Relaxed structures from a DFT study of these cases:
- tetrakis(dimethylamido)zirconium adsorbed on bare Ru(0001)
- the reaction Zr(NMe2)4 → C8H23N4Zr* + H* (by C-H scission; Zr(NMe2)4 = tetrakis(dimethylamido)zirconium) on bare Ru(0001)
- the reaction Zr(NMe2)4 → Zr(NMe2)3* + NMe2* (Zr(NMe2)4 = tetrakis(dimethylamido)zirconium) on bare Ru(0001)

They can include metastable forms and reference structures, such as a clean host or a free molecule. Learned potentials proposed many of the starting structures, and made any amorphous part.

A slab (C8H24N4Ru64Zr), relaxed in r2SCAN+rVV10 with the first 32 atoms held:
101
Lattice="10.788 0 0 -5.394 9.3427 0 0 0 27.5" pbc="T T F"
Ru 0 1.557 6
Ru 2.697 1.557 6
Ru 5.394 1.557 6
Ru 8.091 1.557 6
Ru -1.348 3.893 6
Ru 1.348 3.893 6
Ru 4.045 3.893 6
Ru 6.743 3.893 6
Ru -2.697 6.228 6
Ru 0 6.228 6
Ru 2.697 6.228 6
Ru 5.394 6.228 6
Ru -4.045 8.564 6
Ru -1.348 8.564 6
Ru 1.348 8.564 6
Ru 4.045 8.564 6
Ru 1.348 0.779 8.126
Ru 4.045 0.779 8.126
Ru 6.743 0.779 8.126
Ru 9.44 0.779 8.126
Ru 0 3.114 8.126
Ru 2.697 3.114 8.126
Ru 5.394 3.114 8.126
Ru 8.091 3.114 8.126
Ru -1.348 5.45 8.126
Ru 1.348 5.45 8.126
Ru 4.045 5.45 8.126
Ru 6.743 5.45 8.126
Ru -2.697 7.786 8.126
Ru 0 7.786 8.126
Ru 2.697 7.786 8.126
Ru 5.394 7.786 8.126
Ru -0.001 1.559 10.245
Ru 2.694 1.559 10.245
Ru 1.346 3.893 10.245
Ru 6.741 3.895 10.24
Ru -2.699 6.229 10.24
Ru 5.391 6.23 10.241
Ru 5.397 1.543 10.254
Ru 8.085 1.543 10.254
Ru -1.353 3.896 10.25
Ru 4.045 3.896 10.255
Ru 0.009 6.242 10.254
Ru 2.684 6.244 10.254
Ru -4.048 8.564 10.255
Ru -1.335 8.569 10.255
Ru 1.347 8.565 10.299
Ru 4.026 8.568 10.254
Ru 1.347 0.802 12.283
Ru 4.012 0.798 12.282
Ru 9.463 0.801 12.283
Ru 0.01 3.109 12.285
Ru 2.675 3.105 12.283
Ru 5.382 3.135 12.283
Ru 8.103 3.14 12.279
Ru -1.365 5.427 12.279
Ru 1.341 5.419 12.283
Ru 4.05 5.432 12.285
Ru 6.746 5.448 12.286
Ru -2.721 7.786 12.283
Ru 5.412 7.791 12.285
Ru 6.743 0.89 12.449
Ru -0.096 7.73 12.449
Ru 2.784 7.736 12.473
H 5.554 3.13 14.525
H 4.145 5.54 14.501
H -2.626 7.644 14.538
H 5.367 7.657 14.505
N 6.736 1.36 14.615
N -0.503 7.5 14.616
N 3.247 7.47 14.633
H 8.02 3.057 14.709
H -1.333 5.543 14.712
H 4.638 1.636 14.818
H 2.399 5.532 14.835
Zr 1.377 8.55 14.821
H -1.787 9.182 14.823
H 4.501 9.174 14.835
H 8.838 1.505 14.884
H 0.421 5.606 14.88
C 5.58 2.139 15.043
C 3.322 6.071 15.042
C 4.494 8.105 15.043
C 7.922 2.038 15.14
C -0.497 6.134 15.14
C -1.752 8.116 15.05
H 5.631 2.364 16.117
H 3.565 5.979 16.11
H 4.694 7.943 16.112
H -1.914 7.962 16.127
H 7.853 2.14 16.233
H -0.616 6.143 16.233
H 5.039 0.221 16.856
N 1.471 8.497 16.931
H 3.22 7.475 17.478
C 0.353 9.151 17.581
C 2.366 7.974 17.932
H 6.074 0.644 18.222
H -0.214 8.457 18.224
H 1.863 7.243 18.587
H 2.755 8.77 18.588

A slab (C8H24N4Ru64Zr), relaxed in r2SCAN+rVV10 with the first 32 atoms held:
101
Lattice="10.788 0 0 -5.394 9.3427 0 0 0 27.5" pbc="T T F"
Ru 0 1.557 6
Ru 2.697 1.557 6
Ru 5.394 1.557 6
Ru 8.091 1.557 6
Ru -1.348 3.893 6
Ru 1.348 3.893 6
Ru 4.045 3.893 6
Ru 6.743 3.893 6
Ru -2.697 6.228 6
Ru 0 6.228 6
Ru 2.697 6.228 6
Ru 5.394 6.228 6
Ru -4.045 8.564 6
Ru -1.348 8.564 6
Ru 1.348 8.564 6
Ru 4.045 8.564 6
Ru 1.348 0.779 8.126
Ru 4.045 0.779 8.126
Ru 6.743 0.779 8.126
Ru 9.44 0.779 8.126
Ru 0 3.114 8.126
Ru 2.697 3.114 8.126
Ru 5.394 3.114 8.126
Ru 8.091 3.114 8.126
Ru -1.348 5.45 8.126
Ru 1.348 5.45 8.126
Ru 4.045 5.45 8.126
Ru 6.743 5.45 8.126
Ru -2.697 7.786 8.126
Ru 0 7.786 8.126
Ru 2.697 7.786 8.126
Ru 5.394 7.786 8.126
Ru 5.383 1.557 10.242
Ru 8.097 1.555 10.242
Ru -1.344 3.891 10.24
Ru 4.039 3.891 10.238
Ru 0.004 6.225 10.242
Ru 2.689 6.225 10.242
Ru -4.047 8.572 10.241
Ru -1.351 8.574 10.241
Ru 1.348 8.566 10.241
Ru 4.044 8.572 10.241
Ru 0.011 1.567 10.274
Ru 2.681 1.568 10.277
Ru 1.348 3.878 10.277
Ru 6.74 3.894 10.26
Ru -2.699 6.229 10.258
Ru 5.391 6.231 10.26
Ru 4.077 0.761 12.282
Ru 6.74 0.761 12.285
Ru 9.401 0.76 12.28
Ru 5.417 3.11 12.283
Ru 8.063 3.117 12.284
Ru -1.365 5.482 12.28
Ru 1.34 5.494 12.282
Ru 4.051 5.476 12.285
Ru 6.746 5.456 12.287
Ru -2.683 7.762 12.28
Ru 0.011 7.796 12.286
Ru 2.675 7.801 12.284
Ru 5.379 7.768 12.282
Ru 1.351 0.699 12.447
Ru -0.074 3.165 12.447
Ru 2.759 3.152 12.475
H 8.17 3.275 14.548
H 4.164 5.35 14.489
H 5.562 7.792 14.545
N 1.353 0.215 14.626
H 5.352 3.233 14.559
N -0.495 3.401 14.625
N 3.234 3.439 14.643
H -1.322 5.359 14.721
H -2.786 7.842 14.712
H 8.997 1.726 14.815
H 2.411 5.392 14.803
H 4.647 9.288 14.825
H 3.457 0.039 14.861
H 4.469 1.724 14.85
Zr 1.377 2.36 14.854
H 0.432 5.294 14.882
C 3.325 4.842 15.028
C 4.468 2.79 15.075
C 9.039 2.79 15.054
C -0.486 4.768 15.147
C 5.587 8.784 15.056
C -2.857 8.865 15.136
H 8.878 2.932 16.132
H 3.558 4.952 16.096
H 5.634 8.567 16.133
H 4.639 2.934 16.151
H -0.6 4.763 16.241
H -2.908 8.77 16.231
H -0.334 1.344 16.874
N 1.476 2.438 16.958
H 3.187 3.521 17.513
C 0.364 1.769 17.603
C 2.347 2.993 17.963
H 0.697 0.939 18.247
H -0.217 2.457 18.238
H 2.76 2.214 18.624
H 1.815 3.708 18.612

A slab (C8H24N4Ru64Zr), relaxed in r2SCAN+rVV10 with the first 32 atoms held:
101
Lattice="10.788 0 0 -5.394 9.3427 0 0 0 27.5" pbc="T T F"
Ru 0 1.557 6
Ru 2.697 1.557 6
Ru 5.394 1.557 6
Ru 8.091 1.557 6
Ru -1.348 3.893 6
Ru 1.348 3.893 6
Ru 4.045 3.893 6
Ru 6.743 3.893 6
Ru -2.697 6.228 6
Ru 0 6.228 6
Ru 2.697 6.228 6
Ru 5.394 6.228 6
Ru -4.045 8.564 6
Ru -1.348 8.564 6
Ru 1.348 8.564 6
Ru 4.045 8.564 6
Ru 1.348 0.779 8.126
Ru 4.045 0.779 8.126
Ru 6.743 0.779 8.126
Ru 9.44 0.779 8.126
Ru 0 3.114 8.126
Ru 2.697 3.114 8.126
Ru 5.394 3.114 8.126
Ru 8.091 3.114 8.126
Ru -1.348 5.45 8.126
Ru 1.348 5.45 8.126
Ru 4.045 5.45 8.126
Ru 6.743 5.45 8.126
Ru -2.697 7.786 8.126
Ru 0 7.786 8.126
Ru 2.697 7.786 8.126
Ru 5.394 7.786 8.126
Ru 0.002 1.553 10.24
Ru 8.085 1.555 10.23
Ru 6.735 3.893 10.247
Ru 5.384 6.225 10.23
Ru -4.05 8.572 10.238
Ru 4.048 8.567 10.239
Ru 2.688 1.553 10.258
Ru 5.382 1.559 10.267
Ru -1.349 3.899 10.258
Ru 1.347 3.897 10.256
Ru 4.041 3.887 10.264
Ru -2.696 6.228 10.258
Ru 0.002 6.233 10.257
Ru 2.694 6.239 10.256
Ru -1.347 8.566 10.259
Ru 1.353 8.561 10.257
Ru 4.057 0.789 12.303
Ru 6.744 0.803 12.296
Ru 9.412 0.818 12.277
Ru -0.025 3.127 12.293
Ru 2.71 3.132 12.297
Ru 5.399 3.119 12.307
Ru 8.085 3.111 12.3
Ru 1.331 5.446 12.301
Ru 4.056 5.444 12.292
Ru -1.355 5.456 12.304
Ru 6.735 5.458 12.302
Ru -2.708 7.759 12.295
Ru -0.012 7.78 12.306
Ru 5.419 7.756 12.276
Ru 1.319 0.771 12.422
Ru 2.711 7.795 12.433
N 1.348 0.822 14.564
N 2.675 7.755 14.573
H 3.47 0.655 14.682
H 0.476 2.75 14.716
H 0.553 7.93 14.695
H 6.85 0.129 14.808
H 2.256 2.74 14.77
H 9.077 2.784 14.818
H 1.769 5.838 14.795
H 3.548 5.831 14.752
H 5.726 5.784 14.833
H -2.824 8.453 14.804
Zr 4.706 8.964 14.817
C 2.548 0.171 15.077
C 1.344 2.187 15.079
C 2.678 6.395 15.104
C 1.477 8.412 15.087
C 8.788 2.424 15.81
C 6.017 6.154 15.82
H 7.694 2.532 15.886
H 7.111 6.044 15.895
N 9.194 1.051 16.005
N 5.616 7.531 15.998
H 2.601 0.25 16.173
H 1.308 2.19 16.18
H 2.703 6.406 16.205
H 1.428 8.339 16.183
H -1.547 3.093 16.56
H 5.565 5.496 16.58
C 8.765 0.585 17.311
C 6.047 8.008 17.3
H -3.664 7.836 17.444
H 3.543 8.853 17.433
H -4.914 9.084 17.413
H 7.689 0.759 17.455
H 9.292 1.103 18.128
H 5.522 7.497 18.122

A slab (C8H24N4Ru64Zr), relaxed in r2SCAN+rVV10 with the first 32 atoms held:
101
Lattice="10.788 0 0 -5.394 9.3427 0 0 0 27.5" pbc="T T F"
Ru 0 1.557 6
Ru 2.697 1.557 6
Ru 5.394 1.557 6
Ru 8.091 1.557 6
Ru -1.348 3.893 6
Ru 1.348 3.893 6
Ru 4.045 3.893 6
Ru 6.743 3.893 6
Ru -2.697 6.228 6
Ru 0 6.228 6
Ru 2.697 6.228 6
Ru 5.394 6.228 6
Ru -4.045 8.564 6
Ru -1.348 8.564 6
Ru 1.348 8.564 6
Ru 4.045 8.564 6
Ru 1.348 0.779 8.126
Ru 4.045 0.779 8.126
Ru 6.743 0.779 8.126
Ru 9.44 0.779 8.126
Ru 0 3.114 8.126
Ru 2.697 3.114 8.126
Ru 5.394 3.114 8.126
Ru 8.091 3.114 8.126
Ru -1.348 5.45 8.126
Ru 1.348 5.45 8.126
Ru 4.045 5.45 8.126
Ru 6.743 5.45 8.126
Ru -2.697 7.786 8.126
Ru 0 7.786 8.126
Ru 2.697 7.786 8.126
Ru 5.394 7.786 8.126
Ru 4.044 3.896 10.245
Ru 6.741 3.895 10.245
Ru -0.002 6.229 10.241
Ru 5.391 6.227 10.244
Ru -1.349 8.565 10.24
Ru 1.346 8.565 10.24
Ru -0.002 1.56 10.3
Ru 2.678 1.562 10.254
Ru 5.392 1.556 10.251
Ru 8.105 1.562 10.254
Ru -1.345 3.878 10.255
Ru 1.342 3.879 10.254
Ru -2.696 6.231 10.255
Ru 2.693 6.232 10.254
Ru -4.057 8.578 10.254
Ru 4.055 8.577 10.254
Ru 4.072 0.782 12.278
Ru 6.712 0.781 12.279
Ru 2.725 3.126 12.283
Ru 5.389 3.132 12.284
Ru 8.058 3.13 12.284
Ru 4.064 5.443 12.283
Ru 6.721 5.441 12.283
Ru -1.367 5.469 12.284
Ru 1.359 5.469 12.286
Ru -2.688 7.771 12.284
Ru -0.004 7.796 12.286
Ru 2.684 7.773 12.283
Ru 5.39 7.752 12.28
Ru 1.441 0.731 12.448
Ru 9.341 0.731 12.448
Ru -0.004 3.223 12.473
H -1.236 5.486 14.522
H 1.204 5.521 14.471
H -2.602 7.922 14.527
H 2.618 7.928 14.532
N 1.845 0.484 14.615
N 8.939 0.501 14.619
N 0.011 3.759 14.631
H 6.826 0.744 14.705
H 3.953 0.76 14.716
Zr 0.004 1.599 14.82
H 2.113 4.023 14.801
H -4.355 7.869 14.813
H 4.367 7.895 14.834
H 3.008 2.238 14.895
H 7.745 2.24 14.871
H -2.092 3.966 14.855
C 1.179 4.541 15.016
C -3.452 8.436 15.042
C 3.019 1.177 15.146
C 7.751 1.182 15.134
C -1.168 4.506 15.058
C 3.457 8.454 15.052
H -1.118 4.753 16.128
H 1.152 4.809 16.082
H -3.235 8.367 16.118
H 3.232 8.389 16.127
H 3.07 1.063 16.239
H 7.693 1.079 16.228
N 0.025 1.717 16.929
H 5.379 8.945 16.857
H 0.093 3.743 17.475
C 0.009 0.423 17.581
C 0.075 2.754 17.929
H 0.9 0.267 18.211
H 9.917 0.3 18.234
H -0.795 2.713 18.604
H 0.971 2.664 18.565

A slab (C8H24N4Ru64Zr), relaxed in r2SCAN+rVV10 with the first 32 atoms held:
101
Lattice="10.788 0 0 -5.394 9.3427 0 0 0 27.5" pbc="T T F"
Ru 0 1.557 6
Ru 2.697 1.557 6
Ru 5.394 1.557 6
Ru 8.091 1.557 6
Ru -1.348 3.893 6
Ru 1.348 3.893 6
Ru 4.045 3.893 6
Ru 6.743 3.893 6
Ru -2.697 6.228 6
Ru 0 6.228 6
Ru 2.697 6.228 6
Ru 5.394 6.228 6
Ru -4.045 8.564 6
Ru -1.348 8.564 6
Ru 1.348 8.564 6
Ru 4.045 8.564 6
Ru 1.348 0.779 8.126
Ru 4.045 0.779 8.126
Ru 6.743 0.779 8.126
Ru 9.44 0.779 8.126
Ru 0 3.114 8.126
Ru 2.697 3.114 8.126
Ru 5.394 3.114 8.126
Ru 8.091 3.114 8.126
Ru -1.348 5.45 8.126
Ru 1.348 5.45 8.126
Ru 4.045 5.45 8.126
Ru 6.743 5.45 8.126
Ru -2.697 7.786 8.126
Ru 0 7.786 8.126
Ru 2.697 7.786 8.126
Ru 5.394 7.786 8.126
Ru 2.698 1.552 10.243
Ru 5.394 1.557 10.25
Ru 4.051 3.889 10.231
Ru 2.677 6.228 10.208
Ru 5.404 6.218 10.234
Ru -4.046 8.566 10.235
Ru -0.003 1.557 10.251
Ru 8.088 1.562 10.252
Ru -1.354 3.896 10.254
Ru 1.346 3.904 10.256
Ru 6.732 3.896 10.273
Ru -2.698 6.218 10.263
Ru 0.002 6.216 10.264
Ru -1.352 8.561 10.274
Ru 1.344 8.571 10.252
Ru 4.042 8.569 10.262
Ru 4.044 5.501 12.25
Ru 4.039 0.741 12.292
Ru 1.348 0.798 12.285
Ru 6.75 0.757 12.294
Ru 9.437 0.8 12.304
Ru -0.015 3.097 12.301
Ru 2.669 3.087 12.27
Ru 8.118 3.108 12.295
Ru -1.335 5.445 12.306
Ru -2.684 7.804 12.292
Ru -0.014 7.791 12.297
Ru 2.712 7.807 12.293
Ru 5.371 7.81 12.285
Ru 5.362 3.049 12.418
Ru 1.418 5.43 12.411
Ru 6.746 5.485 12.418
N 2.012 5.384 14.527
H 5.677 7.689 14.541
N 5.199 2.848 14.638
N 6.598 5.756 14.551
H 2.514 7.449 14.648
H -3.324 7.706 14.625
H 3.773 1.248 14.701
Zr 4.487 4.902 14.743
H 7.262 2.414 14.848
H 3.071 2.838 14.838
H 1.138 3.482 14.895
H 0.786 7.095 14.882
H 6.194 1.024 14.987
H 7.906 4.147 14.983
C 6.557 7.158 14.954
C 3.959 2.249 15.136
C 1.805 6.722 15.083
C 6.3 2.092 15.237
H -2.171 5.744 15.165
C 1.16 4.488 15.322
H 0.121 4.847 15.345
C 7.696 5.159 15.316
H 6.497 7.248 16.047
H 3.968 2.151 16.232
H 1.956 6.718 16.169
H 6.299 2.186 16.334
H 1.523 4.435 16.362
H 7.466 5.155 16.392
H 3.976 7.773 16.527
N 4.378 5.713 16.674
H 5.045 3.787 17.229
C 4.175 7.009 17.28
C 4.788 4.753 17.68
H 5.061 7.326 17.853
H 3.331 7.005 17.988
H 5.676 5.09 18.238
H 3.993 4.562 18.419

A slab (C8H24N4Ru64Zr), relaxed in r2SCAN+rVV10 with the first 32 atoms held:
101
Lattice="10.788 0 0 -5.394 9.3427 0 0 0 27.5" pbc="T T F"
Ru 0 1.557 6
Ru 2.697 1.557 6
Ru 5.394 1.557 6
Ru 8.091 1.557 6
Ru -1.348 3.893 6
Ru 1.348 3.893 6
Ru 4.045 3.893 6
Ru 6.743 3.893 6
Ru -2.697 6.228 6
Ru 0 6.228 6
Ru 2.697 6.228 6
Ru 5.394 6.228 6
Ru -4.045 8.564 6
Ru -1.348 8.564 6
Ru 1.348 8.564 6
Ru 4.045 8.564 6
Ru 1.348 0.779 8.126
Ru 4.045 0.779 8.126
Ru 6.743 0.779 8.126
Ru 9.44 0.779 8.126
Ru 0 3.114 8.126
Ru 2.697 3.114 8.126
Ru 5.394 3.114 8.126
Ru 8.091 3.114 8.126
Ru -1.348 5.45 8.126
Ru 1.348 5.45 8.126
Ru 4.045 5.45 8.126
Ru 6.743 5.45 8.126
Ru -2.697 7.786 8.126
Ru 0 7.786 8.126
Ru 2.697 7.786 8.126
Ru 5.394 7.786 8.126
Ru 2.7 1.56 10.246
Ru 8.085 1.565 10.247
Ru 6.741 3.884 10.249
Ru 5.395 6.218 10.214
Ru -4.036 8.57 10.226
Ru 4.028 8.567 10.222
Ru -0.003 1.565 10.258
Ru 5.392 1.555 10.275
Ru -1.351 3.897 10.259
Ru 1.347 3.898 10.254
Ru 4.042 3.882 10.252
Ru -2.7 6.239 10.255
Ru 0 6.238 10.258
Ru 2.697 6.239 10.255
Ru -1.356 8.554 10.271
Ru 1.353 8.552 10.271
Ru 5.394 7.784 12.237
Ru 1.336 0.804 12.291
Ru 4.044 0.792 12.306
Ru 6.721 0.791 12.308
Ru 9.461 0.81 12.285
Ru 0 3.128 12.305
Ru 2.692 3.114 12.297
Ru 5.39 3.113 12.308
Ru 8.087 3.115 12.295
Ru -1.339 5.448 12.306
Ru 1.347 5.44 12.304
Ru 4.058 5.434 12.29
Ru 6.713 5.434 12.286
Ru -0.006 7.782 12.309
Ru -2.751 7.773 12.442
Ru 2.747 7.803 12.435
N -2.982 7.629 14.589
N 2.972 7.972 14.584
H 6.883 0.172 14.673
H 8.577 0.744 14.704
H -3.175 5.516 14.743
H -1.489 6.101 14.719
H 1.162 1.519 14.795
H 4.22 4.764 14.765
H 2.99 0.303 14.894
H 2.377 5.967 14.922
Zr 5.385 7.802 14.882
C 2.515 9.286 15.041
C -2.518 6.327 15.075
H 1.08 7.155 15.113
H -1.102 8.47 15.124
C 2.153 6.973 15.281
C -2.178 8.647 15.275
C 0.689 1.466 15.782
H -0.1 2.237 15.789
H 5.469 4.025 15.761
C 4.685 4.8 15.758
N 0.15 0.151 16.038
N 5.227 6.109 16.039
H 2.466 9.327 16.139
H -2.481 6.309 16.174
H 2.342 7.007 16.365
H -2.381 8.635 16.357
H 1.443 1.749 16.534
H 3.92 4.51 16.495
C 10.337 0.094 17.357
C 5.812 6.147 17.365
H 9.584 0.886 17.484
H 6.562 5.353 17.489
H 4.438 8.479 17.524
H 6.316 7.101 17.551
H 0.297 0.223 18.155
H 5.054 6.008 18.151

A slab (C8H24N4Ru64Zr), relaxed in r2SCAN+rVV10 with the first 32 atoms held:
101
Lattice="10.788 0 0 -5.394 9.3427 0 0 0 27.5" pbc="T T F"
Ru 0 1.557 6
Ru 2.697 1.557 6
Ru 5.394 1.557 6
Ru 8.091 1.557 6
Ru -1.348 3.893 6
Ru 1.348 3.893 6
Ru 4.045 3.893 6
Ru 6.743 3.893 6
Ru -2.697 6.228 6
Ru 0 6.228 6
Ru 2.697 6.228 6
Ru 5.394 6.228 6
Ru -4.045 8.564 6
Ru -1.348 8.564 6
Ru 1.348 8.564 6
Ru 4.045 8.564 6
Ru 1.348 0.779 8.126
Ru 4.045 0.779 8.126
Ru 6.743 0.779 8.126
Ru 9.44 0.779 8.126
Ru 0 3.114 8.126
Ru 2.697 3.114 8.126
Ru 5.394 3.114 8.126
Ru 8.091 3.114 8.126
Ru -1.348 5.45 8.126
Ru 1.348 5.45 8.126
Ru 4.045 5.45 8.126
Ru 6.743 5.45 8.126
Ru -2.697 7.786 8.126
Ru 0 7.786 8.126
Ru 2.697 7.786 8.126
Ru 5.394 7.786 8.126
Ru 8.093 1.545 10.241
Ru 2.69 1.557 10.245
Ru 5.399 1.562 10.232
Ru -1.353 3.893 10.249
Ru 1.342 3.891 10.248
Ru 4.047 3.898 10.246
Ru 6.739 3.898 10.226
Ru -2.695 6.235 10.237
Ru 5.39 6.23 10.24
Ru 4.029 8.562 10.25
Ru 0 1.557 10.25
Ru 0.006 6.236 10.251
Ru 2.677 6.247 10.26
Ru -4.048 8.562 10.254
Ru -1.344 8.567 10.277
Ru 1.343 8.557 10.294
Ru 1.334 0.793 12.282
Ru 4.037 0.813 12.318
Ru 9.459 0.799 12.28
Ru -0.006 3.102 12.288
Ru 2.639 3.127 12.278
Ru 8.112 3.115 12.276
Ru -1.371 5.414 12.272
Ru 1.348 5.416 12.285
Ru 4.038 5.446 12.292
Ru 6.75 5.458 12.3
Ru -2.747 7.776 12.289
Ru 5.405 7.789 12.283
Ru 6.779 0.847 12.374
Ru 5.349 3.092 12.364
Ru -0.114 7.701 12.448
Ru 2.775 7.745 12.465
H 5.446 4.646 13.357
H 4.265 1.201 14.216
C 5.098 1.99 14.174
N 6.37 1.351 14.443
H 7.517 3.145 14.584
H -2.655 7.384 14.625
N -0.528 7.375 14.612
H -1.244 5.372 14.702
N 3.167 7.644 14.679
H 5.264 8.019 14.668
H 9.647 0.123 14.789
H 0.51 5.525 14.768
H 4.202 5.8 14.803
Zr 1.237 8.588 14.806
H 4.787 2.679 14.972
H 2.454 5.667 14.977
H -1.91 8.96 14.951
C -0.417 5.999 15.096
C -1.798 7.891 15.124
C 4.326 8.42 15.109
C 7.286 2.229 15.165
C 3.31 6.292 15.225
H 8.227 1.72 15.373
H 6.832 2.545 16.113
H -0.474 5.973 16.195
H -1.891 7.687 16.199
H 4.441 8.386 16.203
H 3.437 6.319 16.315
H 4.874 0.653 16.649
N 1.207 8.799 16.905
C 5.513 0.251 17.442
H 2.874 7.734 17.613
H 5.885 1.11 18.024
C 2.043 8.334 17.984
H -0.528 9.009 18.116
H 2.471 9.173 18.558
H 1.482 7.715 18.702

A slab (C8H24N4Ru64Zr), relaxed in r2SCAN+rVV10 with the first 32 atoms held:
101
Lattice="10.788 0 0 -5.394 9.3427 0 0 0 27.5" pbc="T T F"
Ru 0 1.557 6
Ru 2.697 1.557 6
Ru 5.394 1.557 6
Ru 8.091 1.557 6
Ru -1.348 3.893 6
Ru 1.348 3.893 6
Ru 4.045 3.893 6
Ru 6.743 3.893 6
Ru -2.697 6.228 6
Ru 0 6.228 6
Ru 2.697 6.228 6
Ru 5.394 6.228 6
Ru -4.045 8.564 6
Ru -1.348 8.564 6
Ru 1.348 8.564 6
Ru 4.045 8.564 6
Ru 1.348 0.779 8.126
Ru 4.045 0.779 8.126
Ru 6.743 0.779 8.126
Ru 9.44 0.779 8.126
Ru 0 3.114 8.126
Ru 2.697 3.114 8.126
Ru 5.394 3.114 8.126
Ru 8.091 3.114 8.126
Ru -1.348 5.45 8.126
Ru 1.348 5.45 8.126
Ru 4.045 5.45 8.126
Ru 6.743 5.45 8.126
Ru -2.697 7.786 8.126
Ru 0 7.786 8.126
Ru 2.697 7.786 8.126
Ru 5.394 7.786 8.126
Ru 5.388 1.539 10.248
Ru -0.007 1.551 10.246
Ru 2.706 1.563 10.244
Ru 1.341 3.902 10.217
Ru 4.029 3.904 10.236
Ru 6.756 3.904 10.247
Ru 2.695 6.236 10.222
Ru 4.052 8.572 10.241
Ru 8.083 1.56 10.251
Ru -1.349 3.895 10.255
Ru -2.694 6.236 10.259
Ru -0.006 6.233 10.279
Ru 5.396 6.227 10.252
Ru -4.036 8.558 10.26
Ru -1.338 8.563 10.276
Ru 1.339 8.56 10.258
Ru 1.31 0.752 12.283
Ru 6.763 0.796 12.289
Ru 9.427 0.777 12.281
Ru 0.005 3.108 12.272
Ru 5.422 3.142 12.266
Ru 8.092 3.084 12.28
Ru 1.409 5.413 12.319
Ru 4.027 5.475 12.295
Ru 6.713 5.473 12.292
Ru -2.725 7.794 12.299
Ru 2.729 7.779 12.284
Ru 5.39 7.773 12.296
Ru 3.99 0.845 12.379
Ru 2.711 3.101 12.35
Ru -1.437 5.386 12.423
Ru 0.021 7.861 12.441
N 3.352 2.066 14.092
H 5.282 2.985 14.358
H 1.477 1.097 14.469
N -1.604 5.107 14.65
Zr 0.414 5.898 14.639
N 0.27 8.037 14.613
H 8.627 3.042 14.723
H 2.377 8.291 14.716
H 6.843 0.461 14.759
C 4.339 2.774 14.905
H -0.434 3.334 14.851
H 7.094 4.995 14.942
H -3.05 6.633 14.905
C 2.265 1.668 14.988
H -1.812 8.133 14.966
C -1.416 3.742 15.148
C 1.453 8.746 15.093
C -2.836 5.621 15.244
H 4.471 0.251 15.346
H 3.94 3.728 15.261
H 1.793 2.557 15.429
C -0.879 8.505 15.386
H 3.582 6.085 15.56
H 2.633 1.033 15.806
H 4.646 2.171 15.775
H -1.502 3.706 16.244
H 1.488 8.735 16.193
H -2.78 5.606 16.344
N 1.665 5.646 16.279
H -0.796 8.202 16.444
C 3.066 5.906 16.508
H 3.563 5.064 17.015
H 3.212 6.792 17.147
H -0.123 5.261 17.327
C 0.958 5.357 17.508
H 1.287 4.414 17.973
H 1.087 6.155 18.256
